Relaxed point defects in LaCuIn4 (Cmcm)

Each is one defect in a periodic cell, named by the atoms that it adds and removes. Nearby atoms may have rearranged, and its site needn't be the most stable one. Unless it was free, the lattice is the bulk crystal's, which may come from another functional.

One interstitial H atom (Cu6HIn24La6), relaxed in r2SCAN with the lattice free:
37
Lattice="-4.4741 0.0952 7.3843 -11.183 -8.5873 7.2727 -0.0086 -17.3584 -0.231" pbc="T T T"
In -2.238 -15.96 1.627
Cu -2.224 -13.326 1.688
La -2.238 -1.924 1.799
In -4.428 -14.061 3.176
In -2.239 -5.364 3.319
In -4.457 -17.273 3.462
In -4.466 -3.142 4.026
Cu -6.71 -21.231 5.258
In -6.684 -18.592 5.309
La -6.695 -15.293 5.376
Cu -4.458 -12.575 5.364
In -4.493 -9.944 5.404
La -4.558 -6.643 5.528
H -6.695 -7.563 5.784
In -8.947 -20.481 6.74
In -6.696 -11.847 6.847
In -4.459 -3.121 6.987
In -8.94 -17.232 7.18
In -11.157 -8.558 7.284
In -11.158 -22.673 7.465
In -6.694 -8.595 7.492
In -8.955 -13.991 7.588
In -6.698 -5.196 7.765
La -11.171 -19.18 8.935
La -8.923 -10.514 9.05
In -11.19 -15.864 9.063
Cu -11.157 -13.229 9.102
In -8.894 -7.17 9.156
Cu -8.94 -4.525 9.209
In -11.177 -22.597 10.42
In -11.159 -8.519 10.824
In -13.416 -17.193 10.938
In -13.414 -20.42 11.164
In -11.175 -11.749 11.278
La -13.309 -23.909 12.675
Cu -13.415 -12.467 12.766
In -13.393 -9.838 12.777
